Relaxed structures: In2HfSe3

Sheets with different numbers of (001) layers were taken from layered In2HfSe3, stacked as in the bulk. Indices refer to the conventional cell of the ordered crystal (P21/m). Each sheet stands free in vacuum, and its atoms and in-plane lattice relaxed.

A sheet of In2HfSe3 (P21/m), 1 layer, relaxed in rVV10:
12
Lattice="8.0573 0 0 0 3.9033 0 0 0 23.5448" pbc="T T F"
In 2.713 0.976 6.602
Se 1.418 2.927 8.436
Se 4.851 0.976 8.661
In 7.708 0.976 10.03
Hf 3.535 2.927 9.999
Se 2.463 0.976 11.61
Se 5.594 2.927 11.935
Hf 4.523 0.976 13.546
In 0.349 2.927 13.515
Se 3.207 2.927 14.884
Se 6.64 0.976 15.109
In 5.344 2.927 16.942

A sheet of In2HfSe3 (P21/m), 2 layers, relaxed in rVV10:
24
Lattice="8.1101 0 0 0 3.9097 0 0 0 34.1543" pbc="T T F"
In 2.729 0.977 6.569
Se 1.429 2.932 8.4
Se 4.864 0.977 8.628
In 7.758 0.977 9.981
Hf 3.547 2.932 9.962
Se 2.471 0.977 11.571
Se 5.622 2.932 11.879
Hf 4.535 0.977 13.481
In 0.286 2.932 13.457
Se 3.237 2.932 14.829
Se 6.647 0.977 15.056
In 5.386 2.932 17.018
In 1.354 0.977 17.136
Se 0.094 2.932 19.099
Se 3.503 0.977 19.326
In 6.455 0.977 20.697
Hf 2.205 2.932 20.673
Se 1.119 0.977 22.275
Se 4.27 2.932 22.583
Hf 3.194 0.977 24.192
In 7.093 2.932 24.173
Se 1.877 2.932 25.526
Se 5.312 0.977 25.754
In 4.011 2.932 27.586
